Relaxed structures from a DFT study of Al(C2H5)F2 adsorbed on Al-terminated RuAl(100)

They can include metastable forms and reference structures, such as a clean host or a free molecule. Learned potentials proposed many of the starting structures, and made any amorphous part.

A slab (Al49C2F2H5Ru36), relaxed in rev-vdW-DF2 with the first 48 atoms held:
94
Lattice="10.7907 0 0 -4.1503 9.9606 0 0 0 27.5" pbc="T T F"
Al 0 0 6
Al 4.15 0.83 6
Al 8.3 1.66 6
Al 1.66 2.49 6
Al 5.81 3.32 6
Al -0.83 4.15 6
Al 3.32 4.98 6
Al 7.471 5.81 6
Al 0.83 6.64 6
Al 4.98 7.471 6
Al -1.66 8.3 6
Al 2.49 9.131 6
Ru 2.075 0.415 7.496
Ru 6.225 1.245 7.496
Ru -0.415 2.075 7.496
Ru 3.735 2.905 7.496
Ru 7.886 3.735 7.496
Ru 1.245 4.565 7.496
Ru 5.395 5.395 7.496
Ru -1.245 6.225 7.496
Ru 2.905 7.056 7.496
Ru 7.055 7.886 7.496
Ru 0.415 8.716 7.496
Ru 4.565 9.546 7.496
Al 0 0 8.993
Al 4.15 0.83 8.993
Al 8.3 1.66 8.993
Al 1.66 2.49 8.993
Al 5.81 3.32 8.993
Al -0.83 4.15 8.993
Al 3.32 4.98 8.993
Al 7.471 5.81 8.993
Al 0.83 6.64 8.993
Al 4.98 7.471 8.993
Al -1.66 8.3 8.993
Al 2.49 9.131 8.993
Ru 2.075 0.415 10.489
Ru 6.225 1.245 10.489
Ru -0.415 2.075 10.489
Ru 3.735 2.905 10.489
Ru 7.886 3.735 10.489
Ru 1.245 4.565 10.489
Ru 5.395 5.395 10.489
Ru -1.245 6.225 10.489
Ru 2.905 7.056 10.489
Ru 7.055 7.886 10.489
Ru 0.415 8.716 10.489
Ru 4.565 9.546 10.489
Al -0.001 0 11.953
Al 4.146 0.864 11.988
Al 8.287 1.662 11.956
Al 1.693 2.5 11.99
Al 5.781 3.319 12.011
Al -0.823 4.155 11.959
Al 3.33 4.952 12.011
Al 7.461 5.803 11.964
Al 0.836 6.627 11.955
Al 4.978 7.459 11.963
Al -1.661 8.3 11.952
Al 2.492 9.141 11.958
Ru 2.076 0.416 13.508
Ru 6.218 1.262 13.526
Ru -0.432 2.07 13.486
Ru 7.901 3.738 13.525
Ru 1.262 4.565 13.527
Ru 5.385 5.379 13.545
Ru -1.246 6.227 13.51
Ru 2.902 7.073 13.518
Ru 7.059 7.89 13.491
Ru 0.416 8.698 13.483
Ru 4.568 9.547 13.513
Ru 3.742 2.917 13.966
Al 4.173 0.696 14.803
Al 8.3 1.648 14.776
Al 1.527 2.456 14.809
Al -0.815 4.158 14.777
Al 7.463 5.827 14.77
Al 0.819 6.639 14.774
Al 4.998 7.47 14.769
Al -1.667 8.298 14.772
Al 2.49 9.145 14.774
Al -4.146 9.954 14.777
Al 5.978 3.354 14.944
Al 3.287 5.155 14.937
Al 3.818 3.062 16.549
F 5.632 3.295 16.792
F 3.362 4.83 16.786
H 3.558 0.003 17.415
H 2.047 1.96 18.056
C 3.147 2.053 18.105
C 3.779 0.662 18.276
H 4.876 0.72 18.362
H 3.349 2.671 19
H 3.408 0.133 19.17

A slab (Al49C2F2H5Ru36), relaxed in rev-vdW-DF2 with the first 48 atoms held:
94
Lattice="10.7907 0 0 -4.1503 9.9606 0 0 0 27.5" pbc="T T F"
Al 0 0 6
Al 4.15 0.83 6
Al 8.3 1.66 6
Al 1.66 2.49 6
Al 5.81 3.32 6
Al -0.83 4.15 6
Al 3.32 4.98 6
Al 7.471 5.81 6
Al 0.83 6.64 6
Al 4.98 7.471 6
Al -1.66 8.3 6
Al 2.49 9.131 6
Ru 2.075 0.415 7.496
Ru 6.225 1.245 7.496
Ru -0.415 2.075 7.496
Ru 3.735 2.905 7.496
Ru 7.886 3.735 7.496
Ru 1.245 4.565 7.496
Ru 5.395 5.395 7.496
Ru -1.245 6.225 7.496
Ru 2.905 7.056 7.496
Ru 7.055 7.886 7.496
Ru 0.415 8.716 7.496
Ru 4.565 9.546 7.496
Al 0 0 8.993
Al 4.15 0.83 8.993
Al 8.3 1.66 8.993
Al 1.66 2.49 8.993
Al 5.81 3.32 8.993
Al -0.83 4.15 8.993
Al 3.32 4.98 8.993
Al 7.471 5.81 8.993
Al 0.83 6.64 8.993
Al 4.98 7.471 8.993
Al -1.66 8.3 8.993
Al 2.49 9.131 8.993
Ru 2.075 0.415 10.489
Ru 6.225 1.245 10.489
Ru -0.415 2.075 10.489
Ru 3.735 2.905 10.489
Ru 7.886 3.735 10.489
Ru 1.245 4.565 10.489
Ru 5.395 5.395 10.489
Ru -1.245 6.225 10.489
Ru 2.905 7.056 10.489
Ru 7.055 7.886 10.489
Ru 0.415 8.716 10.489
Ru 4.565 9.546 10.489
Al 0.002 -0.001 11.954
Al 4.162 0.799 11.989
Al 8.297 1.654 11.96
Al 1.661 2.487 11.952
Al 5.814 3.313 11.957
Al -0.828 4.156 11.959
Al 3.316 4.999 11.959
Al 7.478 5.811 11.958
Al 0.825 6.671 12.009
Al 4.962 7.468 11.96
Al -1.627 8.302 11.99
Al 2.461 9.124 12.01
Ru 2.079 0.412 13.506
Ru 6.23 1.231 13.53
Ru -0.411 2.072 13.502
Ru 3.734 2.927 13.486
Ru 7.886 3.735 13.498
Ru 1.249 4.551 13.515
Ru 5.404 5.391 13.514
Ru -1.231 6.228 13.53
Ru 2.884 7.07 13.539
Ru 7.035 7.878 13.49
Ru 4.578 9.547 13.523
Ru 0.423 8.71 13.966
Al 0.007 0.006 14.778
Al 4.124 0.966 14.804
Al 8.309 1.676 14.774
Al 1.657 2.485 14.773
Al 5.819 3.311 14.775
Al -0.841 4.136 14.771
Al 3.332 4.997 14.769
Al 7.483 5.804 14.777
Al 4.967 7.452 14.772
Al -1.797 8.276 14.811
Al 0.862 6.468 14.935
Al 2.655 9.168 14.943
Al 0.55 8.604 16.55
F 0.812 6.796 16.784
F 2.314 9.086 16.791
H 3.261 1.357 17.433
H -1.509 8.925 18.059
C -0.459 9.269 18.108
C 3.728 0.834 18.288
H 4.76 1.211 18.371
H -0.032 8.773 18.999
H 3.184 1.168 19.187

A slab (Al49C2F2H5Ru36), relaxed in rev-vdW-DF2 with the first 48 atoms held:
94
Lattice="10.7907 0 0 -4.1503 9.9606 0 0 0 27.5" pbc="T T F"
Al 0 0 6
Al 4.15 0.83 6
Al 8.3 1.66 6
Al 1.66 2.49 6
Al 5.81 3.32 6
Al -0.83 4.15 6
Al 3.32 4.98 6
Al 7.471 5.81 6
Al 0.83 6.64 6
Al 4.98 7.471 6
Al -1.66 8.3 6
Al 2.49 9.131 6
Ru 2.075 0.415 7.496
Ru 6.225 1.245 7.496
Ru -0.415 2.075 7.496
Ru 3.735 2.905 7.496
Ru 7.886 3.735 7.496
Ru 1.245 4.565 7.496
Ru 5.395 5.395 7.496
Ru -1.245 6.225 7.496
Ru 2.905 7.056 7.496
Ru 7.055 7.886 7.496
Ru 0.415 8.716 7.496
Ru 4.565 9.546 7.496
Al 0 0 8.993
Al 4.15 0.83 8.993
Al 8.3 1.66 8.993
Al 1.66 2.49 8.993
Al 5.81 3.32 8.993
Al -0.83 4.15 8.993
Al 3.32 4.98 8.993
Al 7.471 5.81 8.993
Al 0.83 6.64 8.993
Al 4.98 7.471 8.993
Al -1.66 8.3 8.993
Al 2.49 9.131 8.993
Ru 2.075 0.415 10.489
Ru 6.225 1.245 10.489
Ru -0.415 2.075 10.489
Ru 3.735 2.905 10.489
Ru 7.886 3.735 10.489
Ru 1.245 4.565 10.489
Ru 5.395 5.395 10.489
Ru -1.245 6.225 10.489
Ru 2.905 7.056 10.489
Ru 7.055 7.886 10.489
Ru 0.415 8.716 10.489
Ru 4.565 9.546 10.489
Al 10.762 -0.001 12.01
Al 4.158 0.835 11.959
Al 8.311 1.633 12.01
Al 1.651 2.483 11.964
Al 5.817 3.308 11.956
Al -0.833 4.139 11.964
Al 3.32 4.979 11.952
Al 7.472 5.819 11.959
Al 0.829 6.64 11.952
Al 4.976 7.505 11.988
Al -1.674 8.302 11.956
Al 2.523 9.14 11.988
Ru 2.091 0.418 13.523
Ru 6.243 1.245 13.524
Ru -0.425 2.06 13.544
Ru 3.735 2.908 13.513
Ru 7.882 3.752 13.524
Ru 1.248 4.57 13.493
Ru 5.397 5.377 13.486
Ru -1.243 6.226 13.513
Ru 2.905 7.055 13.505
Ru 7.048 7.901 13.524
Ru 0.398 8.71 13.486
Ru 4.572 9.556 13.951
Al 4.165 0.838 14.776
Al 1.653 2.507 14.77
Al 5.8 3.315 14.775
Al -0.812 4.15 14.77
Al 3.313 4.98 14.777
Al 7.471 5.827 14.776
Al 0.833 6.633 14.777
Al 5 7.337 14.803
Al -1.661 8.289 14.775
Al 2.359 9.098 14.803
Al 0.167 0.035 14.939
Al 8.269 1.828 14.939
Al 4.652 9.675 16.534
F 8.343 1.482 16.786
F 6.461 9.931 16.786
H 4.327 7.604 18.006
H 2.871 8.577 18.013
C 3.974 8.65 18.076
C 4.387 9.258 19.428
H 8.16 0.326 19.539
H 5.482 9.304 19.531
H 4.003 8.675 20.28

A slab (Al49C2F2H5Ru36), relaxed in rev-vdW-DF2 with the first 48 atoms held:
94
Lattice="10.7907 0 0 -4.1503 9.9606 0 0 0 27.5" pbc="T T F"
Al 0 0 6
Al 4.15 0.83 6
Al 8.3 1.66 6
Al 1.66 2.49 6
Al 5.81 3.32 6
Al -0.83 4.15 6
Al 3.32 4.98 6
Al 7.471 5.81 6
Al 0.83 6.64 6
Al 4.98 7.471 6
Al -1.66 8.3 6
Al 2.49 9.131 6
Ru 2.075 0.415 7.496
Ru 6.225 1.245 7.496
Ru -0.415 2.075 7.496
Ru 3.735 2.905 7.496
Ru 7.886 3.735 7.496
Ru 1.245 4.565 7.496
Ru 5.395 5.395 7.496
Ru -1.245 6.225 7.496
Ru 2.905 7.056 7.496
Ru 7.055 7.886 7.496
Ru 0.415 8.716 7.496
Ru 4.565 9.546 7.496
Al 0 0 8.993
Al 4.15 0.83 8.993
Al 8.3 1.66 8.993
Al 1.66 2.49 8.993
Al 5.81 3.32 8.993
Al -0.83 4.15 8.993
Al 3.32 4.98 8.993
Al 7.471 5.81 8.993
Al 0.83 6.64 8.993
Al 4.98 7.471 8.993
Al -1.66 8.3 8.993
Al 2.49 9.131 8.993
Ru 2.075 0.415 10.489
Ru 6.225 1.245 10.489
Ru -0.415 2.075 10.489
Ru 3.735 2.905 10.489
Ru 7.886 3.735 10.489
Ru 1.245 4.565 10.489
Ru 5.395 5.395 10.489
Ru -1.245 6.225 10.489
Ru 2.905 7.056 10.489
Ru 7.055 7.886 10.489
Ru 0.415 8.716 10.489
Ru 4.565 9.546 10.489
Al 4.153 0.823 11.958
Al 8.304 1.665 11.96
Al 1.656 2.508 11.96
Al 5.818 3.32 11.958
Al -0.835 4.18 12.009
Al 3.302 4.977 11.96
Al 7.503 5.812 11.989
Al 0.801 6.634 12.009
Al 4.982 7.47 11.953
Al -1.649 8.27 11.989
Al 2.487 9.126 11.96
Al -4.15 9.96 11.953
Ru 2.074 0.438 13.49
Ru 6.226 1.245 13.498
Ru -0.411 2.063 13.521
Ru 3.744 2.9 13.516
Ru 7.9 3.737 13.528
Ru 1.223 4.58 13.538
Ru 5.375 5.388 13.489
Ru 2.919 7.057 13.521
Ru 7.058 7.884 13.503
Ru 0.419 8.702 13.528
Ru 4.57 9.543 13.504
Ru -1.237 6.221 13.951
Al 4.16 0.82 14.777
Al 8.29 1.647 14.773
Al 1.671 2.51 14.772
Al 5.824 3.315 14.776
Al 3.307 4.963 14.771
Al 7.336 5.785 14.803
Al 4.987 7.476 14.777
Al -1.689 8.435 14.804
Al 2.498 9.146 14.773
Al 6.638 9.953 14.777
Al -0.801 3.986 14.939
Al 0.995 6.676 14.937
Al -1.116 6.143 16.533
F -0.864 4.334 16.785
F 0.655 6.595 16.784
H 7.61 6.496 18.009
H -2.192 7.941 18.008
C -2.13 6.838 18.075
C -1.521 6.425 19.427
H -1.483 5.33 19.533
H -0.489 6.794 19.531
H -2.097 6.818 20.279

A slab (Al49C2F2H5Ru36), relaxed in rev-vdW-DF2 with the first 48 atoms held:
94
Lattice="10.7907 0 0 -4.1503 9.9606 0 0 0 27.5" pbc="T T F"
Al 0 0 6
Al 4.15 0.83 6
Al 8.3 1.66 6
Al 1.66 2.49 6
Al 5.81 3.32 6
Al -0.83 4.15 6
Al 3.32 4.98 6
Al 7.471 5.81 6
Al 0.83 6.64 6
Al 4.98 7.471 6
Al -1.66 8.3 6
Al 2.49 9.131 6
Ru 2.075 0.415 7.496
Ru 6.225 1.245 7.496
Ru -0.415 2.075 7.496
Ru 3.735 2.905 7.496
Ru 7.886 3.735 7.496
Ru 1.245 4.565 7.496
Ru 5.395 5.395 7.496
Ru -1.245 6.225 7.496
Ru 2.905 7.056 7.496
Ru 7.055 7.886 7.496
Ru 0.415 8.716 7.496
Ru 4.565 9.546 7.496
Al 0 0 8.993
Al 4.15 0.83 8.993
Al 8.3 1.66 8.993
Al 1.66 2.49 8.993
Al 5.81 3.32 8.993
Al -0.83 4.15 8.993
Al 3.32 4.98 8.993
Al 7.471 5.81 8.993
Al 0.83 6.64 8.993
Al 4.98 7.471 8.993
Al -1.66 8.3 8.993
Al 2.49 9.131 8.993
Ru 2.075 0.415 10.489
Ru 6.225 1.245 10.489
Ru -0.415 2.075 10.489
Ru 3.735 2.905 10.489
Ru 7.886 3.735 10.489
Ru 1.245 4.565 10.489
Ru 5.395 5.395 10.489
Ru -1.245 6.225 10.489
Ru 2.905 7.056 10.489
Ru 7.055 7.886 10.489
Ru 0.415 8.716 10.489
Ru 4.565 9.546 10.489
Al 0.008 0.005 11.959
Al 4.161 0.803 12.01
Al 8.292 1.653 11.964
Al 1.667 2.478 11.956
Al 5.808 3.309 11.964
Al -0.83 4.149 11.952
Al 3.322 4.989 11.959
Al 7.47 5.81 11.952
Al 0.826 6.675 11.988
Al 4.966 7.472 11.956
Al -1.627 8.31 11.988
Al 2.461 9.13 12.01
Ru 2.093 0.415 13.524
Ru 6.215 1.23 13.544
Ru -0.415 2.078 13.513
Ru 3.732 2.921 13.524
Ru 7.889 3.74 13.493
Ru 1.247 4.547 13.486
Ru 5.398 5.396 13.513
Ru -1.245 6.225 13.506
Ru 2.898 7.071 13.524
Ru 7.038 7.88 13.486
Ru 4.582 9.549 13.523
Ru 0.422 8.726 13.951
Al 0.015 0.007 14.776
Al 8.293 1.677 14.77
Al 1.649 2.485 14.775
Al 5.829 3.32 14.77
Al -0.837 4.15 14.777
Al 3.321 4.997 14.776
Al 7.473 5.803 14.777
Al 0.85 6.507 14.803
Al 4.979 7.459 14.775
Al -1.791 8.268 14.803
Al 4.119 0.997 14.939
Al 2.658 9.166 14.938
Al 0.504 8.845 16.534
F 4.193 0.651 16.787
F 2.313 9.102 16.785
H 0.157 6.765 17.992
H -1.274 7.773 18.035
C -0.169 7.819 18.077
C 0.285 8.405 19.427
H 1.382 8.422 19.509
H -0.063 9.441 19.553
H -0.099 7.824 20.281
